Relaxed point defects in SbAsP2In4 (I-42m)

Each is one defect in a periodic cell, named by the atoms that it adds and removes. Nearby atoms may have rearranged, and its site needn't be the most stable one. Unless it was free, the lattice is the bulk crystal's, which may come from another functional.

As in place of one In atom (As7In23P12Sb6, charge -2), loosely relaxed in r2SCAN+rVV10:
48
Lattice="3.0447 -9.1341 -6.0929 3.0447 9.1341 -6.0929 9.1341 -3.0447 6.0929" pbc="T T T"
P 6.08 -3.025 -9.205
P 9.216 -0.079 -9.069
In 4.556 -4.602 -7.857
In 4.668 1.47 -7.82
In 7.604 -1.543 -7.699
As 5.908 -6.174 -6.287
As 6.104 0.004 -6.158
As 12.209 -0.055 -6.052
Sb 8.968 -3.229 -5.951
Sb 3.373 -8.808 -5.857
In 13.773 -4.499 -4.633
In 10.665 -1.53 -4.527
In 4.629 -1.439 -4.523
In 7.549 1.475 -4.509
In 4.634 4.633 -4.488
In 7.215 -4.941 -4.309
As 5.116 -7.032 -3.973
P 12.196 -3.056 -3.105
P 3.003 -0.033 -3.11
P 9.135 0.003 -3.083
P 6.072 3.027 -3.059
P 9.153 -6.118 -3.024
P 3.06 -5.95 -3.028
P 6.052 -2.979 -3.039
P 9.162 6.041 -2.983
In 10.607 -4.482 -1.657
In 4.445 1.538 -1.68
In 10.587 1.599 -1.66
In 7.724 -7.74 -1.593
In 4.473 -4.396 -1.569
In 7.661 -1.539 -1.633
In 7.612 4.513 -1.58
In 10.696 -10.693 -1.521
In 1.486 -1.475 -1.535
Sb 12.2 -0.008 -0.061
Sb 6.103 -6.071 -0.04
Sb 12.17 -6.095 -0.033
As 3.029 -2.955 0.049
As 9.112 -3.041 -0.03
Sb 6.061 0.033 0.003
As 9.17 3.077 -0.025
In 10.566 -7.651 1.629
In 7.662 -4.509 1.634
In 10.583 -1.571 1.582
In 7.685 1.637 1.589
In 4.562 -1.607 1.694
P 9.071 -0.019 2.98
P 9.131 -6.049 3.059

As in place of one In atom (As7In23P12Sb6, charge -4), loosely relaxed in r2SCAN+rVV10:
48
Lattice="3.0447 -9.1341 -6.0929 3.0447 9.1341 -6.0929 9.1341 -3.0447 6.0929" pbc="T T T"
P 6.106 -3.037 -9.202
P 5.835 3.263 -9
In 4.947 -4.978 -7.83
In 7.627 -1.481 -7.794
In 4.537 1.468 -7.751
Sb 3.185 -3.151 -6.292
As 6.116 0.023 -6.186
Sb 9.032 -3.175 -6.075
As 12.171 -0.011 -6.11
Sb 3.416 -8.824 -5.794
As 5.548 -6.511 -5.631
In 13.784 -4.529 -4.612
In 4.595 -1.45 -4.58
In 7.291 -4.858 -4.515
In 10.694 -1.519 -4.535
In 7.569 1.481 -4.499
In 4.721 4.694 -4.519
P 6.129 -9.246 -3.179
As 4.911 -6.927 -3.234
P 9.097 -6.124 -3.083
P 12.163 -3.091 -3.11
P 6.109 -2.959 -3.126
P 3.01 -0.015 -3.115
P 9.167 -0.002 -3.089
P 6.131 3.065 -3.081
In 7.615 -7.77 -1.711
In 10.593 -4.569 -1.674
In 4.562 -4.433 -1.666
In 10.633 1.599 -1.661
In 4.102 1.955 -1.728
In 7.705 4.516 -1.652
In 7.619 -1.491 -1.64
In 10.749 -10.677 -1.468
In 1.569 -1.472 -1.503
Sb 5.937 0.188 -0.179
As 9.073 -3.078 -0.085
Sb 6.126 -6.085 -0.012
As 3.167 -2.967 0.001
Sb 12.147 0.001 0.045
As 9.181 3.061 -0.021
In 10.589 -7.57 1.514
In 10.5 -1.639 1.59
In 7.641 1.566 1.553
In 7.701 -4.551 1.661
In 4.708 -1.577 1.656
P 9.084 -0.029 3.01
P 9.195 -6.044 3.066
P 6.232 -3.072 3.104

As in place of one In atom (As7In23P12Sb6, charge -1, atomic moments summing to 0.5 μB), relaxed in r2SCAN+rVV10:
48
Lattice="3.0447 -9.1341 -6.0929 3.0447 9.1341 -6.0929 9.1341 -3.0447 6.0929" pbc="T T T"
P 6.075 -3.049 -9.177
P 9.193 -0.108 -9.163
In 4.586 -4.628 -7.785
In 4.619 1.469 -7.769
In 7.56 -1.495 -7.742
As 6.035 -6.088 -6.143
Sb 9.105 -3.082 -6.071
As 6.085 0 -6.142
As 12.178 -0.001 -6.081
Sb 3.305 -8.873 -5.848
In 7.48 -4.688 -4.455
In 13.727 -4.531 -4.545
In 4.617 -1.456 -4.51
In 10.708 -1.462 -4.484
In 7.537 1.464 -4.503
In 4.636 4.635 -4.487
As 4.961 -7.192 -4.082
P 2.965 -6.006 -3.077
P 12.168 -3.052 -3.076
P 6.065 -3.032 -3.061
P 3.022 -0.014 -3.076
P 9.124 0.009 -3.064
P 6.079 3.038 -3.054
P 9.112 -6.112 -3.047
P 12.161 3.115 -2.991
P 9.203 6.056 -2.98
In 10.579 -4.505 -1.652
In 7.658 -7.741 -1.645
In 4.46 -4.492 -1.64
In 7.658 -1.574 -1.639
In 4.466 1.568 -1.646
In 10.579 1.6 -1.631
In 7.669 4.493 -1.616
In 10.682 -10.632 -1.506
In 1.548 -1.488 -1.515
Sb 6.092 -6.085 -0.038
Sb 12.151 -6.099 -0.022
As 3.06 -3.023 0.011
As 9.114 -3.05 -0.026
Sb 6.076 0.007 -0.002
Sb 12.174 -0.003 -0.02
As 9.165 3.077 0.007
In 10.509 -7.612 1.643
In 7.67 -4.511 1.627
In 10.572 -1.589 1.601
In 7.677 1.613 1.605
In 4.581 -1.665 1.662
P 9.095 -0.015 3.019

As in place of one In atom (As7In23P12Sb6, charge -3, atomic moments summing to 0.5 μB), loosely relaxed in r2SCAN+rVV10:
48
Lattice="3.0447 -9.1341 -6.0929 3.0447 9.1341 -6.0929 9.1341 -3.0447 6.0929" pbc="T T T"
P 6.076 -2.984 -9.212
P 6.057 3.087 -9.076
P 9.222 -0.11 -9.044
In 4.94 -4.972 -7.893
In 7.551 -1.513 -7.698
In 4.604 1.468 -7.72
Sb 3.186 -3.205 -6.285
As 6.082 -0.002 -6.105
Sb 9.035 -3.184 -6.042
As 12.213 -0.048 -6.035
Sb 3.358 -8.79 -5.878
As 5.632 -6.534 -5.717
In 13.763 -4.475 -4.629
In 7.324 -4.883 -4.499
In 4.564 -1.515 -4.546
In 10.672 -1.515 -4.49
In 7.547 1.475 -4.474
In 4.675 4.722 -4.497
As 5.216 -7.043 -3.281
P 9.136 -6.128 -3.065
P 12.186 -3.056 -3.081
P 6.069 -3.04 -3.092
P 2.987 -0.021 -3.144
P 9.133 -0.003 -3.067
P 6.107 3.096 -3.09
In 4.116 1.933 -1.784
In 10.641 -4.575 -1.657
In 10.606 1.615 -1.665
In 7.689 4.549 -1.67
In 7.741 -7.715 -1.559
In 4.477 -4.428 -1.588
In 7.597 -1.541 -1.644
In 1.489 -1.442 -1.566
In 10.697 -10.652 -1.549
Sb 5.949 0.208 -0.223
As 9.087 -3.088 -0.102
Sb 6.093 -6.074 0.012
As 3.054 -2.928 -0.019
Sb 12.168 0.029 0.006
As 9.171 3.104 -0.039
In 10.511 -1.625 1.541
In 7.646 1.582 1.524
In 10.653 -7.627 1.591
In 7.67 -4.499 1.644
In 4.609 -1.489 1.553
P 9.161 -6.049 3.029
P 6.128 -2.993 3.032
P 9.073 -0.023 2.955

As in place of one P atom (As7In24P11Sb6, charge +2), relaxed in r2SCAN+rVV10:
48
Lattice="3.0447 -9.1341 -6.0929 3.0447 9.1341 -6.0929 9.1341 -3.0447 6.0929" pbc="T T T"
P 6.036 -3.063 -9.109
P 9.119 -0.015 -8.974
As 5.382 3.24 -8.42
In 4.581 -4.652 -7.688
In 7.513 -1.554 -7.657
In 4.517 0.866 -7.707
Sb 3.341 3.266 -6.443
As 6.123 -6.049 -6.088
As 12.177 0.019 -6.064
Sb 3.013 -3.125 -5.986
Sb 9.112 -3.117 -6.048
Sb 15.105 -2.979 -6.033
As 6.126 -0.102 -5.968
In 4.941 -7.847 -4.685
In 13.597 -4.715 -4.479
In 10.679 -1.456 -4.503
In 7.553 1.541 -4.476
In 7.534 -4.66 -4.365
In 4.625 -1.537 -4.38
In 4.662 4.758 -4.447
P 11.987 -3.239 -3.116
P 9.103 0.016 -3.099
P 3.092 0.057 -3.058
P 6.099 3.124 -3.077
P 9.11 -6.189 -3.038
P 6.04 -3.112 -2.96
In 10.636 -10.468 -1.663
In 7.651 -1.551 -1.662
In 10.541 1.667 -1.747
In 10.506 -4.661 -1.557
In 1.526 -1.444 -1.626
In 4.557 1.652 -1.642
In 7.695 4.538 -1.624
In 7.66 -7.646 -1.535
In 4.418 -4.376 -1.395
As 9.182 -2.961 -0.081
Sb 6.108 -5.991 0.038
Sb 6.089 0.027 -0.015
As 9.131 3.02 -0.042
As 3 -2.798 0.09
In 10.751 -1.587 1.491
In 7.648 -4.271 1.599
In 7.692 1.579 1.595
In 10.384 -7.577 1.735
In 4.53 -1.466 1.715
P 9.244 0.008 2.93
P 9.019 -5.866 3.034
P 6.08 -2.936 3.097

As in place of one P atom (As7In24P11Sb6, charge -2), loosely relaxed in r2SCAN+rVV10:
48
Lattice="3.0447 -9.1341 -6.0929 3.0447 9.1341 -6.0929 9.1341 -3.0447 6.0929" pbc="T T T"
P 6.097 -3.041 -9.191
As 5.311 3.696 -8.436
In 4.696 -4.672 -7.765
In 7.616 -1.498 -7.77
In 4.525 1.323 -7.662
As 5.997 -6.221 -6.139
Sb 9.148 -3.093 -6.091
As 6.116 -0.076 -6.115
As 12.162 -0.002 -6.098
Sb 3.241 -8.921 -5.877
In 7.483 -4.728 -4.581
In 13.707 -4.581 -4.567
In 4.593 -1.471 -4.479
In 10.714 -1.461 -4.476
In 7.56 1.46 -4.536
In 4.652 4.63 -4.521
In 4.515 -7.047 -3.906
P 6.068 -9.132 -3.091
P 9.091 -6.134 -3.089
P 12.133 -3.111 -3.095
P 6.131 -3.044 -3.118
P 9.144 0.014 -3.067
P 6.129 3.042 -3.1
P 3.019 -0.038 -3.028
P 9.146 6.117 -2.997
In 7.647 -7.748 -1.656
In 10.534 -4.541 -1.67
In 4.498 1.615 -1.674
In 4.566 -4.432 -1.635
In 7.681 -1.581 -1.646
In 10.66 1.562 -1.627
In 7.71 4.473 -1.638
In 10.646 -10.661 -1.506
In 1.555 -1.535 -1.491
Sb 12.191 -6.103 -0.077
Sb 6.127 -6.075 -0.034
As 9.096 -3.079 -0.016
Sb 6.061 -0.013 -0.024
As 9.17 3.02 -0.01
As 3.104 -2.982 0.059
Sb 12.107 -0.086 0.092
In 10.482 -7.556 1.543
In 7.676 1.562 1.602
In 7.621 -4.466 1.676
In 4.507 -1.556 1.72
In 10.5 -1.635 1.692
P 9.101 -5.992 3.079
P 9.074 -0.017 3.09

P in place of one In atom (As6In23P13Sb6, charge -2), loosely relaxed in r2SCAN+rVV10:
48
Lattice="3.0447 -9.1341 -6.0929 3.0447 9.1341 -6.0929 9.1341 -3.0447 6.0929" pbc="T T T"
P 5.928 3.076 -9.265
P 9.184 -0.176 -9.244
P 6.104 -3.024 -9.14
In 4.944 -4.885 -7.664
In 7.599 -1.48 -7.724
In 4.621 1.509 -7.735
Sb 3.121 -3.132 -6.218
As 6.102 0.018 -6.139
As 12.136 0.04 -6.063
Sb 3.041 3.079 -6.072
Sb 9.028 -3.187 -6.041
Sb 3.189 -8.987 -5.837
As 5.609 -6.6 -5.633
In 7.335 -4.884 -4.521
In 4.598 -1.466 -4.539
In 10.676 -1.514 -4.504
In 7.556 1.492 -4.513
In 4.672 4.704 -4.48
In 13.658 -4.603 -4.445
P 4.362 -7.855 -3.809
P 9.122 -6.133 -3.071
P 6.077 -3.053 -3.113
P 9.161 0.036 -3.089
P 3.078 0.064 -3.079
P 6.139 3.102 -3.073
P 12.158 -3.036 -3.042
In 4.426 -4.531 -1.754
In 7.636 -7.763 -1.709
In 7.641 -1.545 -1.688
In 10.591 -4.55 -1.649
In 10.618 1.629 -1.63
In 4.263 1.929 -1.6
In 7.703 4.556 -1.636
In 10.715 -10.481 -1.501
In 1.684 -1.44 -1.532
Sb 6.035 0.132 -0.157
Sb 6.087 -6.074 -0.095
As 9.114 -3.033 -0.071
As 3.135 -3.027 -0.024
As 9.155 3.082 -0.002
In 10.527 -7.498 1.632
In 7.67 -4.476 1.592
In 4.712 -1.605 1.585
In 10.558 -1.599 1.599
In 7.681 1.559 1.587
P 9.179 0.026 3.046
P 9.135 -5.926 3.115
P 6.234 -3.006 3.121

P in place of one In atom (As6In23P13Sb6, charge -4), loosely relaxed in r2SCAN+rVV10:
48
Lattice="3.0447 -9.1341 -6.0929 3.0447 9.1341 -6.0929 9.1341 -3.0447 6.0929" pbc="T T T"
P 6.1 -3.05 -9.151
P 5.908 3.273 -9.075
In 7.653 -1.481 -7.801
In 4.999 -5.01 -7.686
In 4.597 1.525 -7.727
Sb 3.194 -3.169 -6.251
As 12.204 -0.17 -6.193
As 6.105 -0.013 -6.186
Sb 9.021 -3.22 -6.069
Sb 3.513 -8.735 -5.635
As 5.578 -6.539 -5.381
In 13.835 -4.5 -4.581
In 7.558 1.495 -4.578
In 4.59 -1.456 -4.533
In 10.687 -1.548 -4.541
In 4.709 4.727 -4.505
In 7.365 -4.856 -4.407
P 4.501 -7.351 -3.372
P 6.179 -9.25 -3.186
P 6.094 -2.983 -3.066
P 12.209 -3.043 -3.091
P 3.027 0.01 -3.076
P 9.149 0.012 -3.145
P 6.12 3.053 -3.107
P 9.194 -6.128 -3.028
In 7.711 -7.845 -1.73
In 7.642 -1.484 -1.653
In 10.619 1.61 -1.717
In 7.701 4.496 -1.68
In 10.67 -4.53 -1.634
In 4.38 -4.313 -1.638
In 1.301 -1.375 -1.626
In 4.135 1.947 -1.627
In 10.843 -10.856 -1.538
Sb 6.042 -6.121 -0.255
As 9.114 -3.043 -0.083
Sb 6.007 0.2 -0.14
As 2.995 -2.84 -0.035
Sb 12.151 0.051 0.02
As 9.227 3.099 -0.03
In 10.543 -7.677 1.426
In 7.62 -4.616 1.466
In 4.678 -1.601 1.581
In 10.557 -1.608 1.601
In 7.74 1.574 1.59
P 9.12 -6.11 2.883
P 6.203 -3.135 2.99
P 9.15 -0.035 3.063

P in place of one In atom (As6In23P13Sb6, charge -1, atomic moments summing to 0.5 μB), loosely relaxed in r2SCAN+rVV10:
48
Lattice="3.0447 -9.1341 -6.0929 3.0447 9.1341 -6.0929 9.1341 -3.0447 6.0929" pbc="T T T"
P 9.156 -0.16 -9.265
P 6.098 -3.049 -9.126
In 4.619 1.508 -7.757
In 4.715 -4.693 -7.664
In 7.578 -1.47 -7.73
Sb 9.088 -3.107 -6.072
As 6.086 0.02 -6.145
As 12.135 0.044 -6.089
Sb 3.037 3.051 -6.079
As 5.87 -6.326 -5.957
Sb 3.202 -8.997 -5.856
In 7.434 -4.748 -4.534
In 4.613 -1.457 -4.52
In 10.697 -1.472 -4.497
In 7.549 1.479 -4.511
In 4.648 4.657 -4.473
In 13.664 -4.604 -4.427
P 4.509 -7.739 -4.014
P 2.892 -6.06 -3.197
P 9.097 -6.112 -3.07
P 6.069 -3.06 -3.095
P 3.07 0.034 -3.059
P 9.139 0.022 -3.072
P 6.119 3.069 -3.056
P 12.152 -3.036 -3.047
In 7.611 -7.753 -1.711
In 4.411 -4.551 -1.741
In 10.564 -4.522 -1.652
In 7.655 -1.582 -1.668
In 10.592 1.609 -1.615
In 4.459 1.682 -1.59
In 7.701 4.519 -1.614
In 10.688 -10.523 -1.501
In 1.656 -1.485 -1.529
Sb 6.079 -6.076 -0.086
Sb 12.16 -6.113 -0.042
As 3.103 -3.059 -0.009
As 9.12 -3.036 -0.036
Sb 6.092 0.018 -0.037
As 9.158 3.072 0.025
In 7.664 -4.489 1.599
In 4.653 -1.681 1.642
In 10.569 -1.595 1.623
In 7.679 1.584 1.625
In 10.469 -7.537 1.667
P 9.096 -5.949 3.13
P 6.217 -3.055 3.137
P 9.154 0.017 3.059

P in place of one In atom (As6In23P13Sb6, charge -3, atomic moments summing to 0.5 μB), loosely relaxed in r2SCAN+rVV10:
48
Lattice="3.0447 -9.1341 -6.0929 3.0447 9.1341 -6.0929 9.1341 -3.0447 6.0929" pbc="T T T"
P 6.105 -3.036 -9.163
P 5.895 3.207 -9.129
In 7.644 -1.48 -7.791
In 4.992 -4.984 -7.72
In 4.581 1.51 -7.717
Sb 3.179 -3.162 -6.269
As 6.108 -0.006 -6.182
Sb 9.03 -3.2 -6.078
As 12.155 -0.045 -6.12
Sb 3.373 -8.841 -5.787
As 5.571 -6.564 -5.491
In 13.772 -4.537 -4.555
In 4.597 -1.475 -4.555
In 7.552 1.48 -4.553
In 7.354 -4.866 -4.486
In 10.674 -1.532 -4.525
In 4.696 4.702 -4.494
P 4.475 -7.435 -3.508
P 6.178 -9.264 -3.18
P 9.159 -6.127 -3.068
P 6.091 -3.02 -3.1
P 12.192 -3.042 -3.092
P 3.051 0.017 -3.092
P 9.151 0.018 -3.116
P 6.136 3.066 -3.096
In 7.672 -7.796 -1.735
In 10.644 -4.546 -1.662
In 4.446 -4.434 -1.68
In 7.63 -1.51 -1.667
In 10.615 1.612 -1.675
In 7.71 4.514 -1.667
In 1.556 -1.449 -1.559
In 4.165 1.954 -1.644
In 10.746 -10.652 -1.507
Sb 5.996 0.176 -0.164
Sb 6.092 -6.106 -0.144
As 9.118 -3.048 -0.096
As 3.103 -2.96 -0.013
Sb 12.148 0.036 0.032
As 9.194 3.086 -0.018
In 10.538 -7.564 1.5
In 7.672 -4.542 1.546
In 4.71 -1.595 1.601
In 10.542 -1.624 1.599
In 7.702 1.56 1.571
P 9.147 -6.024 3.016
P 9.15 -0.017 3.043
P 6.227 -3.076 3.057

P in place of one As atom (As5In24P13Sb6, charge -2), relaxed in r2SCAN+rVV10:
48
Lattice="3.0447 -9.1341 -6.0929 3.0447 9.1341 -6.0929 9.1341 -3.0447 6.0929" pbc="T T T"
P 6.109 -3.145 -9.259
In 7.445 -1.425 -7.841
In 4.674 1.405 -7.83
In 4.577 -4.547 -7.689
P 5.237 -0.824 -6.884
As 6.06 -6.042 -6.073
Sb 9.015 -2.945 -6.12
As 12.135 -0.025 -6.135
Sb 3.097 2.924 -6.114
Sb 8.869 2.809 -6.02
Sb 3.234 -2.878 -5.916
In 4.602 -7.549 -4.515
In 10.646 -1.437 -4.494
In 4.65 4.548 -4.519
In 7.559 -4.621 -4.446
In 13.618 -4.636 -4.426
In 5.28 -0.845 -4.348
In 7.269 1.173 -4.177
P 6.081 -9.136 -3.109
P 3.027 -6.072 -3.111
P 12.087 -3.019 -3.132
P 3.125 0.03 -3.077
P 9.127 -6.093 -3.011
P 6.143 -3.005 -3.039
P 6.096 3.146 -2.951
P 9.237 0.017 -2.94
In 10.58 -10.599 -1.653
In 4.53 -4.518 -1.666
In 1.625 -1.591 -1.718
In 7.606 -7.671 -1.614
In 10.677 -4.563 -1.566
In 7.78 -1.638 -1.581
In 4.467 1.669 -1.597
In 10.682 1.603 -1.537
In 7.662 4.597 -1.544
As 3.03 -3.075 -0.055
Sb 6.094 -0.005 -0.052
As 9.12 3.056 0.017
As 9.098 -3.172 0.069
In 10.617 -7.648 1.473
In 7.533 -4.66 1.598
In 4.489 -1.598 1.567
In 10.576 -1.636 1.636
In 7.643 1.57 1.628
P 9.133 -6.122 3.01
P 6.068 -3.053 3.017
P 9.137 0.002 3.044
Sb 9.127 -3.088 6.043
